Relaxed structures from a DFT study of a regular O atom near the interface of amorphous Al2O3 on amorphous InGaZn4O7

They can include metastable forms and reference structures, such as a clean host or a free molecule. Learned potentials proposed many of the starting structures, and made any amorphous part.

A reaction's end (Al52Ga11HIn11O155Zn44, charge +1), relaxed in HSE06:
274
Lattice="11 0 0 0 11 0 0 0 25.5228" pbc="T T T"
Al 3.627 1.344 0.037
Zn 3.58 4.39 0.04
Zn 0.562 1.338 0.176
O 5.527 3.886 0.161
O 8.568 7.756 0.171
Al 10.699 4.583 0.336
Zn 2.248 6.978 0.366
Zn 10.524 7.904 0.413
Zn 5.102 8.638 0.372
Ga 6.649 0.497 0.504
O 7.008 9.728 0.57
In 7.581 5.824 0.659
O 3.213 8.844 0.769
Zn 8.619 2.303 1.405
O 3.004 5.612 1.42
O 6.022 7.2 1.421
O 3.968 1.859 1.694
O 10.435 1.562 1.814
O 6.874 1.365 2.105
O 7.774 3.989 2.053
O 10.873 4.477 2.12
O 0.882 7.602 2.087
In 7.752 8.45 2.106
In 5.726 3.197 2.254
Zn 4.467 6.526 2.371
Zn 1.371 5.697 2.562
O 8.679 6.593 2.556
Zn 2.375 8.903 2.595
Zn 10.696 10.898 2.757
O 9.541 9.354 2.94
Ga 3.067 0.968 3.047
O 1.68 10.691 3.03
Zn 0.336 2.789 3.153
O 4.867 4.87 3.292
Zn 10.488 7.684 3.51
In 8.943 4.822 3.629
O 3.8 7.921 3.612
O 6.967 9.596 3.62
O 2.179 2.442 3.799
O 4.397 0.017 3.863
Zn 6.308 0.656 3.861
O 5.546 2.549 4.356
O 1.958 5.464 4.439
Zn 5.298 8.956 4.411
In 3.442 3.858 4.626
Ga 8.643 10.009 4.585
O 10.207 3.397 4.683
O 10.274 0.163 4.759
Zn 5.767 5.701 4.803
O 0.924 8.399 4.85
O 9.961 6.319 5.024
Zn 2.6 7.314 5.052
Zn 1.052 10.354 5.068
O 7.587 5.012 5.276
O 7.676 0.425 5.354
O 6.345 7.359 5.513
In 0.385 4.832 5.725
Zn 4.244 0.432 5.758
O 8.908 8.639 5.795
Zn 9.405 1.541 5.915
Ga 8.12 6.862 5.884
O 4.64 4.649 6.075
O 2.374 0.189 6.213
In 6.436 3.225 6.176
O 5.136 9.731 6.195
In 10.747 7.948 6.559
O 1.79 3.573 6.663
O 3.212 7.732 6.834
Zn 6.645 10.814 6.92
O 5.361 1.46 7.027
Zn 1.496 1.65 7.023
O 8.169 2.454 7.14
Zn 5.239 8.072 7.134
O 0.548 6.159 7.409
Zn 2.699 9.581 7.475
O 10.677 1.452 7.586
O 0.718 9.367 7.625
O 8.699 6.895 7.721
Zn 4.673 5.119 7.965
O 6.239 4.044 8.197
Zn 2.292 6.803 8.239
Zn 9.678 2.854 8.519
Ga 1.957 3.837 8.511
O 5.608 6.783 8.491
O 6.824 9.808 8.547
Zn 4.214 1.185 8.572
Zn 10.998 10.822 8.638
Zn 6.953 2.34 8.78
Zn 7.302 5.636 8.799
O 2.542 2.125 8.887
Zn 10.249 5.71 8.927
O 3.82 10.307 8.901
O 3.101 5.126 9.097
In 8.308 8.517 9.068
O 8.776 4.475 9.325
O 0.385 3.995 9.417
O 9.484 10.099 9.737
O 2.438 7.713 9.888
O 5.637 1.438 9.961
O 8.541 2.033 10.057
Zn 5.739 10.335 10.145
O 1.171 10.974 10.223
O 10.499 7.053 10.295
Zn 5.496 7.363 10.319
O 7.534 7.135 10.415
In 2.851 9.639 10.66
Ga 8.586 0.378 10.842
In 2.107 1.708 10.957
Ga 8.399 3.651 11.053
Ga 1.135 7.258 11.065
Zn 3.474 5.12 11.203
O 4.796 8.928 11.239
Ga 5.365 2.506 11.42
O 6.604 3.886 11.378
Zn 0.382 4.404 11.37
Zn 10.81 9.973 11.365
O 3.67 3.196 11.502
O 7.126 10.601 11.538
Zn 9.028 6.954 11.684
O 4.931 6.227 11.848
O 3.405 0.327 11.859
O 9.55 4.856 11.854
O 1.22 8.819 12.027
O 9.86 0.446 12.14
O 1.704 5.755 12.055
O 0.73 2.675 12.175
Zn 6.54 5.422 12.595
O 9.41 8.66 12.616
O 8.391 2.492 12.949
Zn 4.701 7.905 12.931
Zn 7.715 9.472 12.954
Ga 10.189 1.984 13.136
O 5.531 1.659 13.203
Al 4.009 0.515 13.46
O 8.002 6.268 13.607
Zn 0.032 8.617 13.654
Zn 9.623 5.254 13.786
O 3.015 7.51 13.887
Ga 7.223 1.623 14.024
Al 1.933 6.076 13.987
Zn 1.545 2.698 14.146
O 0.152 6.694 14.148
O 6.392 8.395 14.112
Zn 4.288 3.187 14.2
O 5.663 4.717 14.237
O 2.692 4.444 14.255
H 4.946 5.375 14.316
O 0.171 1.236 14.444
O 3.132 1.629 14.394
O 10.51 3.717 14.38
O 4.224 9.969 14.366
O 7.233 10.759 14.581
O 1.242 9.615 14.857
Al 7.578 7.311 14.994
Al 2.85 8.879 14.978
Al 5.794 9.784 15.277
Al 0.365 10.992 15.579
O 7.812 1.833 15.822
O 1.676 6.036 15.914
O 9.107 7.765 15.859
Al 0.047 6.769 15.982
O 9.702 10.379 15.993
Al 8.135 0.139 16.116
O 4.834 3.222 16.136
Al 10.732 3.781 16.098
Al 2.766 4.585 16.141
Al 5.848 4.82 16.15
O 4.246 5.705 16.069
O 6.713 6.444 16.229
O 1.461 3.276 16.265
O 5.378 0.157 16.566
O 10.077 5.412 16.567
O 3.2 8.396 16.622
O 6.501 8.953 16.692
O 7.41 4.198 16.946
Al 9.741 8.938 17.02
O 0.903 0.556 17.071
Al 4.913 1.793 17.136
O 0.336 8.185 17.081
O 9.838 2.909 17.262
Al 1.644 2.009 17.521
Al 7.978 2.567 17.529
Al 3.556 6.499 17.509
Al 8.599 5.333 17.587
Al 6.448 7.463 17.799
O 7.742 10.989 17.822
O 3.324 1.544 17.914
O 3.01 4.741 17.924
Al 1.919 8.64 17.852
Al 6.095 10.25 18.019
O 6.221 2.351 18.248
O 5.08 6.501 18.457
O 7.818 6.599 18.551
O 2.445 7.206 18.666
O 9.492 9.423 18.701
O 2.228 10.042 18.835
O 1.115 2.927 18.929
O 5.924 8.797 19.049
O 8.817 1.895 19.094
Al 10.221 3.06 19.119
O 9.186 4.566 19.131
Al 3.339 0.354 19.244
O 5.103 0.145 19.335
Al 8.961 0.141 19.289
Al 2.509 4.175 19.496
Al 5.769 3.103 19.756
O 3.964 3.119 20.096
O 6.485 4.696 20.085
O 1.149 5.285 20.089
Al 5.217 5.924 20.123
Al 10.021 8.507 20.093
Al 8.2 5.627 20.177
O 0.746 8.411 20.151
O 10.681 0.246 20.276
Al 2.036 6.954 20.363
Al 1.197 10.147 20.426
O 9.332 7.006 20.481
O 3.586 5.582 20.646
Al 5.034 8.644 20.583
O 7.759 10.797 20.582
O 2.457 0.429 20.784
Al 6.115 0.354 20.896
O 10.557 3.015 20.951
O 3.315 8.334 20.993
O 5.905 2.075 21.174
O 5.871 7.172 21.199
Al 0.589 4.346 21.438
Al 10.757 1.417 21.686
O 9.539 9.191 21.666
O 5.298 9.987 21.662
Al 4.24 2.643 21.854
O 2.217 3.744 22.044
O 8.391 5.55 22.04
O 1.847 6.632 22.151
Al 9.037 7.295 22.209
Al 8.414 10.481 22.247
O 0.96 10.08 22.359
O 9.241 1.125 22.531
Al 3.298 5.335 22.519
Al 2.36 0.321 22.58
O 3.963 1.15 22.771
O 4.726 4.088 22.817
Al 2.989 8.067 22.761
O 1.078 1.615 22.942
O 6.841 0.323 22.991
O 10.803 4.804 22.968
O 7.642 7.941 23.014
Al 5.986 7.223 23.096
O 4.225 6.826 23.165
O 10.451 7.49 23.28
O 7.568 3.381 23.401
Al 8.971 4.578 23.351
Al 10.628 9.309 23.372
Al 5.071 10.563 23.391
Al 7.902 1.661 23.547
O 3.264 9.847 23.486
Al 0.832 6.35 23.66
Al 1.659 3.265 23.778
O 8.974 9.947 23.906
Al 6.054 4.219 24.001
O 2.288 5.085 24.086
O 5.761 8.868 24.088
O 6.549 5.88 24.215
O 1.946 7.868 24.221
Al 7.708 8.891 24.559
O 3.028 2.734 24.763
Al 2.128 9.574 25.001
O 5.054 0.408 25.082
O 0.405 3.166 25.097
O 9.087 4.739 25.127
O 0.309 9.54 25.08
O 8.015 1.471 25.268
O 0.356 6.149 25.423
O 2.182 0.32 25.505

A reaction's end (Al52Ga11HIn11O155Zn44, charge +1), relaxed in HSE06:
274
Lattice="11 0 0 0 11 0 0 0 25.5228" pbc="T T T"
Al 3.636 1.346 0.032
Zn 3.591 4.384 0.039
Zn 0.571 1.339 0.169
O 5.532 3.875 0.161
O 8.579 7.766 0.178
Al 10.706 4.59 0.326
Zn 2.284 6.95 0.321
Zn 10.539 7.907 0.411
Zn 5.108 8.64 0.367
Ga 6.662 0.5 0.499
O 7.019 9.732 0.575
In 7.592 5.834 0.655
O 3.216 8.831 0.764
Zn 8.636 2.305 1.402
O 3.015 5.611 1.423
O 6.03 7.206 1.425
O 3.98 1.86 1.692
O 10.448 1.559 1.818
O 7.785 3.989 2.05
O 6.893 1.359 2.108
O 10.882 4.481 2.109
O 0.872 7.605 2.094
In 7.758 8.456 2.111
In 5.743 3.19 2.251
Zn 4.479 6.523 2.371
Zn 1.373 5.709 2.55
O 8.681 6.596 2.563
Zn 2.371 8.89 2.583
Zn 10.694 10.902 2.774
Ga 3.076 0.961 3.034
O 9.54 9.356 2.971
O 1.686 10.685 3.035
Zn 0.346 2.8 3.146
O 4.886 4.865 3.294
Zn 10.49 7.68 3.517
In 8.948 4.822 3.628
O 3.801 7.914 3.611
O 6.97 9.584 3.644
O 2.19 2.435 3.797
O 4.41 0.011 3.851
Zn 6.333 0.642 3.86
O 5.569 2.529 4.358
O 1.96 5.464 4.436
Zn 5.278 8.968 4.408
In 3.445 3.865 4.603
Ga 8.651 9.99 4.617
O 10.223 3.413 4.673
O 10.284 0.156 4.786
Zn 5.784 5.697 4.812
O 0.943 8.403 4.856
O 9.959 6.331 5.034
Zn 2.615 7.307 5.059
Zn 1.082 10.36 5.06
O 7.596 4.997 5.281
O 7.67 0.389 5.399
O 6.371 7.353 5.53
Zn 4.261 0.466 5.734
In 0.386 4.839 5.727
O 8.926 8.639 5.849
Ga 8.145 6.847 5.907
Zn 9.407 1.501 5.96
O 4.64 4.631 6.063
O 2.398 0.193 6.217
In 6.454 3.205 6.17
O 5.066 9.715 6.202
In 10.784 7.973 6.57
O 1.778 3.57 6.674
O 3.235 7.698 6.846
Zn 6.615 10.742 6.938
O 5.376 1.429 7.04
Zn 1.49 1.643 7.011
O 8.192 2.46 7.149
Zn 5.285 8.044 7.132
O 0.541 6.166 7.414
Zn 2.784 9.576 7.452
O 10.687 1.44 7.618
O 8.68 6.853 7.749
O 0.787 9.362 7.654
Zn 4.647 5.069 7.949
O 6.23 4.021 8.182
Zn 2.279 6.804 8.244
Ga 1.933 3.81 8.52
O 5.571 6.718 8.498
O 6.754 9.616 8.511
Zn 4.212 1.19 8.579
Zn 9.689 2.847 8.556
Zn 0.038 10.809 8.661
Zn 6.979 2.345 8.782
Zn 7.288 5.598 8.807
O 2.527 2.1 8.894
Zn 10.217 5.723 8.931
O 3.846 10.288 8.963
O 3.09 5.101 9.105
In 8.37 8.487 9.114
O 0.367 4.016 9.418
O 8.768 4.46 9.356
O 9.477 10.129 9.713
O 5.66 1.437 9.945
O 2.392 7.664 9.916
O 8.526 2.041 10.09
Zn 5.677 10.323 10.103
Zn 5.583 7.534 10.187
O 10.406 7.14 10.252
O 1.157 10.957 10.284
O 7.485 7.101 10.423
In 2.808 9.587 10.692
Ga 8.524 0.366 10.826
In 2.141 1.67 10.988
Ga 8.4 3.683 11.103
Zn 3.339 5.066 11.138
Ga 1.042 7.255 11.066
O 4.736 8.767 11.273
Ga 5.383 2.505 11.407
O 6.579 3.943 11.374
Zn 0.351 4.383 11.383
Zn 10.751 9.974 11.406
O 7.114 10.425 11.412
O 3.669 3.176 11.45
Zn 8.951 6.974 11.736
O 3.496 0.277 11.809
O 9.558 4.95 11.854
O 1.17 8.806 12.035
O 0.705 2.645 12.142
O 1.656 5.757 12.05
O 9.742 0.416 12.186
O 4.749 5.929 12.406
O 9.389 8.668 12.648
O 8.454 2.659 12.909
Zn 6.582 5.232 12.861
Zn 4.747 7.96 13.04
O 5.605 1.657 13.145
Ga 10.175 1.961 13.114
Zn 7.757 9.628 13.051
H 4.264 5.649 13.202
Al 4.102 0.527 13.415
O 8.014 6.269 13.641
Zn 0.005 8.616 13.701
Zn 9.681 5.3 13.806
O 2.993 7.539 13.889
Ga 7.125 2.389 14.147
Zn 1.546 2.725 14.145
Al 1.955 6.086 14.052
O 6.362 8.36 14.128
Zn 4.325 3.195 14.175
O 2.79 4.475 14.208
O 0.195 6.711 14.223
O 3.145 1.652 14.257
O 4.234 9.981 14.345
O 0.173 1.264 14.426
O 10.599 3.779 14.399
O 6.209 4.04 14.397
O 7.211 10.686 14.629
O 1.241 9.649 14.84
Al 7.579 7.344 15.01
Al 2.845 8.921 14.968
Al 5.8 9.795 15.289
Al 0.371 0.023 15.567
O 7.822 1.899 15.799
O 9.073 7.833 15.859
Al 8.14 0.192 16.014
O 4.348 5.703 16.021
O 1.77 5.988 15.955
O 9.722 10.429 15.972
Al 10.791 3.809 16.125
Al 5.907 4.785 16.098
Al 0.151 6.742 16.053
O 4.591 3.246 16.197
Al 2.953 4.473 16.153
O 6.805 6.393 16.24
O 1.523 3.265 16.253
O 5.338 0.168 16.577
O 10.1 5.437 16.596
O 3.186 8.406 16.602
O 6.402 8.914 16.712
O 7.405 4.175 17.01
Al 9.747 8.98 16.992
O 0.922 0.559 17.062
O 0.345 8.204 17.078
Al 4.858 1.788 17.157
O 9.87 2.909 17.253
Al 3.55 6.503 17.444
Al 1.639 2.012 17.535
Al 7.985 2.556 17.546
Al 8.575 5.363 17.575
O 7.749 0.016 17.75
Al 6.444 7.466 17.812
O 3.066 4.755 17.933
Al 1.93 8.652 17.852
O 3.298 1.536 17.96
Al 6.101 10.253 18.003
O 6.19 2.349 18.229
O 5.055 6.551 18.452
O 7.806 6.607 18.576
O 2.443 7.202 18.64
O 9.496 9.44 18.685
O 2.228 10.043 18.845
O 1.113 2.958 18.922
O 8.818 1.906 19.09
Al 10.223 3.083 19.111
O 9.189 4.581 19.122
O 5.986 8.821 19.084
O 5.104 0.142 19.335
Al 8.959 0.148 19.256
Al 3.342 0.34 19.264
Al 2.525 4.197 19.49
Al 5.76 3.111 19.741
O 3.961 3.126 20.106
O 6.474 4.702 20.073
O 1.157 5.297 20.081
Al 5.213 5.937 20.102
O 0.746 8.416 20.148
Al 10.02 8.512 20.078
Al 8.199 5.634 20.17
O 10.687 0.256 20.27
Al 2.046 6.962 20.346
Al 1.193 10.15 20.43
O 9.346 7.007 20.479
O 3.588 5.589 20.646
Al 5.057 8.649 20.582
O 7.769 10.817 20.565
O 2.458 0.426 20.795
Al 6.12 0.357 20.88
O 10.559 3.028 20.946
O 3.328 8.339 20.983
O 5.911 2.078 21.161
O 5.873 7.168 21.203
Al 0.593 4.361 21.429
Al 10.763 1.429 21.676
O 9.535 9.196 21.655
O 5.309 9.994 21.665
Al 4.258 2.644 21.853
O 8.388 5.556 22.035
O 2.212 3.761 22.05
O 1.852 6.641 22.143
Al 9.041 7.303 22.2
Al 8.422 10.495 22.233
O 0.962 10.081 22.362
O 9.251 1.135 22.528
Al 3.301 5.342 22.515
Al 2.364 0.325 22.584
Al 2.994 8.074 22.748
O 3.97 1.157 22.777
O 4.729 4.089 22.823
O 1.082 1.62 22.941
O 6.851 0.331 22.989
O 10.805 4.819 22.962
O 7.648 7.936 23.02
Al 5.99 7.223 23.093
O 4.226 6.834 23.17
Al 8.974 4.588 23.343
O 10.45 7.5 23.279
O 7.574 3.387 23.402
Al 10.63 9.316 23.37
Al 5.081 10.57 23.387
Al 7.912 1.667 23.545
O 3.271 9.853 23.486
Al 0.83 6.36 23.647
Al 1.661 3.27 23.773
O 8.977 9.954 23.898
Al 6.06 4.22 24.002
O 2.297 5.097 24.091
O 5.771 8.875 24.089
O 6.546 5.883 24.224
O 1.946 7.878 24.21
Al 7.717 8.895 24.556
O 3.022 2.735 24.768
Al 2.133 9.574 24.999
O 5.065 0.412 25.082
O 0.402 3.167 25.09
O 9.094 4.752 25.121
O 0.312 9.548 25.081
O 8.027 1.477 25.268
O 0.367 6.156 25.418
O 2.193 0.317 25.515
